Relaxed point defects in TiIrSb (F-43m)

Each is one defect in a periodic cell, named by the atoms that it adds and removes. Nearby atoms may have rearranged, and its site needn't be the most stable one. Unless it was free, the lattice is the bulk crystal's, which may come from another functional.

One interstitial H atom (HIr16Sb16Ti16, charge +1), relaxed in r2SCAN:
49
Lattice="-6.1365 6.1365 -6.1365 6.1365 6.1365 -6.1365 -6.1365 -6.1365 -6.1365" pbc="T T T"
Ir -7.645 4.592 -16.864
Sb -6.112 6.133 -15.336
Ir -7.659 1.521 -13.792
Ir -4.589 4.591 -13.804
Sb -6.112 3.05 -12.262
Ti -3.078 3.046 -12.263
Ti -9.148 3.071 -12.301
Ti -6.124 6.119 -12.265
Sb -3.055 6.11 -12.253
Sb -9.198 -0.003 -12.249
Ti -3.051 9.178 -12.235
Ir -7.666 -1.545 -10.726
Ir -4.587 1.516 -10.726
Ir -7.648 4.573 -10.728
Ir -1.526 4.574 -10.72
Ir -4.588 7.65 -10.726
Ti -9.184 -0.017 -9.185
Sb -6.115 -0.026 -9.192
Ti -3.052 -0.018 -9.193
Ti -6.096 3.042 -9.187
Sb -3.063 3.05 -9.186
Sb -6.121 6.111 -9.196
Ti -3.056 6.119 -9.189
Sb 0.013 6.116 -9.187
Sb -3.048 9.185 -9.201
Ti 0.016 9.189 -9.196
Sb -9.105 3.06 -9.104
Ti -0.026 3.07 -9.149
Ir -4.581 -1.564 -7.664
Ir -1.517 1.52 -7.66
Ir -7.634 1.487 -7.636
Ir -4.589 4.592 -7.647
Ir 1.544 4.573 -7.649
Sb -6.206 -3.076 -6.207
Ti -6.115 -0.027 -6.117
Sb -3.05 -0.02 -6.123
Sb -6.115 3.047 -6.116
Sb 0.01 3.049 -6.111
Ti -3.059 3.053 -6.122
Ti -6.132 6.121 -6.133
Ti 0.01 6.119 -6.125
Sb 3.077 6.111 -6.12
Ir -4.588 -4.527 -4.589
H -4.582 -2.896 -4.591
Ir -4.588 1.507 -4.589
Ti -3.061 -0.023 -3.061
Sb -3.059 3.047 -3.059
Ti 0.012 3.046 -3.078
Ir -1.541 1.489 -1.541
